Relaxed structures from a DFT study of the aqueous equilibrium [VOF3(HF)(H2O)] ⇌ [VOF4(H2O)]⁻ + H⁺

They can include metastable forms and fragments. Learned potentials proposed many of the starting structures.

A dissolved species (4 F, 3 H, 2 O and 1 V atoms, singlet), relaxed in B3LYP-D4 in a continuum of water:
10
pbc="F F F"
V -0.163 -0.362 -0.853
F 1.088 0.849 -1.213
F -0.681 1.739 0.742
F -1.314 -1.008 0.343
F -1.416 0.485 -1.766
O 1.148 -0.732 0.735
O 0.201 -1.582 -1.75
H -1.452 1.636 1.267
H 0.749 -0.955 1.594
H 1.841 -0.07 0.902

A dissolved species (4 F, 1 O and 1 V atoms, charge -1, singlet), relaxed in B3LYP-D4 in a continuum of water:
6
pbc="F F F"
V 0.003 0.042 0.031
F -1.763 -0.354 -0.045
F 1.715 -0.308 -0.444
F 0.149 -1.383 1.137
F -0.197 0.702 -1.642
O 0.093 1.3 0.963

A dissolved species (4 F, 2 H, 2 O and 1 V atoms, charge -1, singlet), relaxed in B3LYP-D4 in a continuum of water:
9
pbc="F F F"
V 0.87 0.093 0.199
F 0 0.099 1.799
F 0.551 -1.7 0.114
F 0.514 1.875 0.082
F 1.06 0.073 -1.612
O 2.372 0.112 0.666
O -1.517 0.068 -0.559
H -2.108 0.197 0.199
H -1.74 -0.817 -0.889

A dissolved species (4 F, 2 H, 2 O and 1 V atoms, charge -1, singlet), relaxed in B3LYP-D4 in a continuum of water:
9
pbc="F F F"
V 0.112 -0.272 0.847
F 0.227 -1.809 -0.124
F -1.681 -0.276 0.51
F -0.014 1.522 1.125
F 1.893 -0.034 0.553
O 0.13 -0.825 2.32
O 0.087 0.598 -1.497
H -0.641 1.227 -1.627
H -0.113 -0.13 -2.107

A dissolved species (4 F, 2 H, 2 O and 1 V atoms, charge -1, singlet), relaxed in B3LYP-D4 in a continuum of water:
9
pbc="F F F"
V 0.099 -0.245 0.856
F 0.192 -1.787 -0.113
F -1.695 -0.227 0.526
F -0.011 1.548 1.152
F 1.876 -0.018 0.533
O 0.127 -0.802 2.326
O 0.059 0.639 -1.484
H -0.819 0.995 -1.696
H 0.171 -0.102 -2.1

A dissolved species (4 F, 2 H, 2 O and 1 V atoms, charge -1, singlet), relaxed in B3LYP-D4 in a continuum of water:
9
pbc="F F F"
V 0.119 -0.299 0.84
F 0.228 -1.833 -0.133
F -1.675 -0.298 0.512
F 0.001 1.497 1.113
F 1.901 -0.064 0.543
O 0.141 -0.849 2.314
O 0.087 0.572 -1.507
H -0.486 1.352 -1.577
H -0.317 -0.079 -2.103

A dissolved species with 12 outer waters (4 F, 26 H, 14 O and 1 V atoms, charge -1, singlet), relaxed in B3LYP-D4 in a continuum of water:
45
pbc="F F F"
V 1.518 -1.014 1.963
F 2.205 -2.222 0.787
F 0.064 -2.097 2.177
F 0.521 0.382 2.652
F 2.649 0.236 1.245
O 2.329 -1.393 3.251
O 0.244 -0.385 0.071
H 0.25 0.586 -0.132
H 0.518 -0.811 -0.776
O 2.439 2.77 -1.866
H 2.373 2.972 -2.811
H 2.756 1.831 -1.822
O -2.323 1.662 -1.956
H -1.425 1.905 -1.618
H -2.171 1.296 -2.84
O 1.379 3.082 2.819
H 0.58 3.434 2.375
H 1.234 2.119 2.796
O -1.148 -3.964 0.447
H -1.945 -3.558 0.03
H -0.814 -3.292 1.07
O 1.111 -3.968 -1.118
H 0.243 -4.026 -0.645
H 1.691 -3.567 -0.444
O -2.107 1.283 2.298
H -1.231 0.908 2.516
H -2.385 0.765 1.507
O 1.085 -1.52 -2.293
H 0.504 -1.437 -3.064
H 1.051 -2.473 -2.015
O 0.034 2.211 -0.688
H 0.871 2.539 -1.097
H -0.236 2.844 0.016
O 3.208 0.164 -1.505
H 2.514 -0.431 -1.865
H 3.06 0.142 -0.54
O -1.007 3.62 1.437
H -1.624 4.363 1.367
H -1.536 2.843 1.757
O -3.374 -2.767 -0.687
H -3.125 -1.828 -0.49
H -3.349 -2.837 -1.653
O -2.513 -0.282 0.009
H -2.581 0.374 -0.726
H -1.541 -0.455 0.06

A dissolved species with 12 outer waters (4 F, 26 H, 14 O and 1 V atoms, charge -1, singlet), relaxed in B3LYP-D4 in a continuum of water:
45
pbc="F F F"
V -1.696 -0.096 0.751
F -0.725 -0.94 -0.511
F -3.171 -0.276 -0.285
F -2.563 1.263 1.637
F -0.128 0.59 1.434
O -1.914 -1.282 1.768
O -1.284 1.691 -0.793
H -2.102 2.161 -1.083
H -0.825 1.373 -1.612
O 2.182 -0.686 -2.004
H 2.66 -0.131 -1.324
H 2.835 -0.86 -2.699
O -2.317 -4.313 -1.002
H -2.346 -5.276 -1.098
H -1.638 -4.153 -0.306
O 1.837 -2.823 -0.281
H 2.551 -3.461 -0.422
H 1.94 -2.136 -0.985
O 3.411 0.631 -0.013
H 3.13 1.558 0.18
H 3.034 0.094 0.723
O 2.687 3.214 0.637
H 3.206 3.871 0.148
H 1.743 3.454 0.464
O -3.527 3.252 -1.177
H -3.427 3.955 -1.836
H -3.29 3.673 -0.316
O -0.435 -3.735 0.971
H 0.349 -3.381 0.487
H -0.858 -2.956 1.372
O 0.538 -5.341 3.012
H 0.276 -6.245 2.784
H 0.179 -4.786 2.28
O 0.043 3.846 0.183
H -0.376 3.033 -0.207
H 0.045 4.493 -0.539
O 0.095 0.836 -2.977
H 0.492 1.575 -3.462
H 0.861 0.3 -2.652
O -2.58 4.019 1.332
H -2.617 3.072 1.571
H -1.649 4.138 1.048
O 2.103 -1.002 1.845
H 2.004 -1.718 1.179
H 1.271 -0.493 1.779

A dissolved species with 12 outer waters (4 F, 24 H, 13 O and 1 V atoms, charge -1, singlet), relaxed in B3LYP-D4 in a continuum of water:
42
pbc="F F F"
V -1.879 -3.113 -0.656
F -3.048 -1.778 -1.159
F -1.476 -4.853 -0.335
F -2.726 -3.098 0.922
F -1.877 -3.563 -2.417
O -0.533 -2.361 -0.429
O -1.455 0.114 -2.644
H -2.138 -0.416 -2.195
H -0.907 -0.561 -3.11
O -0.005 -1.972 -3.789
H -0.07 -2.048 -4.753
H -0.597 -2.666 -3.443
O 2.977 5.849 2.334
H 2.21 5.632 2.883
H 3.035 5.107 1.679
O 3.613 1.424 1.769
H 3.009 0.735 1.381
H 3.336 1.505 2.695
O 3.212 3.85 0.482
H 3.334 2.979 0.93
H 2.368 3.769 -0.021
O 0.137 -1.292 2.574
H 0.39 -1.097 3.489
H -0.528 -0.601 2.341
O -0.007 1.116 -0.542
H -0.607 1.022 0.235
H -0.512 0.749 -1.311
O -4.029 -0.007 0.74
H -4.571 -0.495 1.38
H -3.779 -0.671 0.068
O -1.581 0.691 1.699
H -1.685 1.455 2.286
H -2.499 0.447 1.413
O 1.973 -0.429 0.64
H 1.414 -0.804 1.359
H 1.328 0.097 0.11
O 0.848 3.656 -0.956
H 0.173 4.257 -0.605
H 0.486 2.744 -0.802
O 1.067 -5.474 -1.483
H 0.2 -5.314 -1.069
H 1.396 -4.586 -1.689

A dissolved species with 12 outer waters (4 F, 24 H, 13 O and 1 V atoms, charge -1, singlet), relaxed in B3LYP-D4 in a continuum of water:
42
pbc="F F F"
V -0.232 -0.089 2.004
F -1.984 -0.169 1.547
F 1.444 -0.601 2.461
F -0.733 -0.418 3.739
F 0.204 -0.397 0.257
O -0.05 1.485 2.05
O -0.501 -2.442 1.846
H -1.114 -2.755 2.544
H -0.939 -2.65 0.985
O -0.03 -0.402 -3.466
H 0.468 0.387 -3.118
H -0.061 -0.294 -4.428
O 1.359 1.651 -2.377
H 1.955 1.094 -1.819
H 0.754 2.087 -1.738
O -1.579 -2.925 -0.625
H -1.96 -2.131 -1.09
H -2.227 -3.636 -0.742
O -0.451 2.807 -0.544
H -0.427 3.775 -0.487
H -0.256 2.495 0.359
O 4.245 1.147 1.154
H 5.036 1.588 0.808
H 3.627 1.879 1.396
O -2.067 -2.81 4.157
H -1.755 -1.888 4.245
H -3.024 -2.736 4.02
O 2.38 3.069 1.8
H 1.558 2.564 1.944
H 2.196 3.608 1.015
O -2.398 -0.803 -2.069
H -2.616 0.068 -1.662
H -1.589 -0.631 -2.604
O 2.764 -0.123 -0.804
H 3.319 0.314 -0.114
H 1.933 -0.353 -0.347
O -2.963 1.7 -1.011
H -2.094 2.145 -0.87
H -3.414 2.241 -1.676
O 0.727 -2.859 -2.295
H 0.528 -2.011 -2.748
H -0.037 -2.984 -1.694
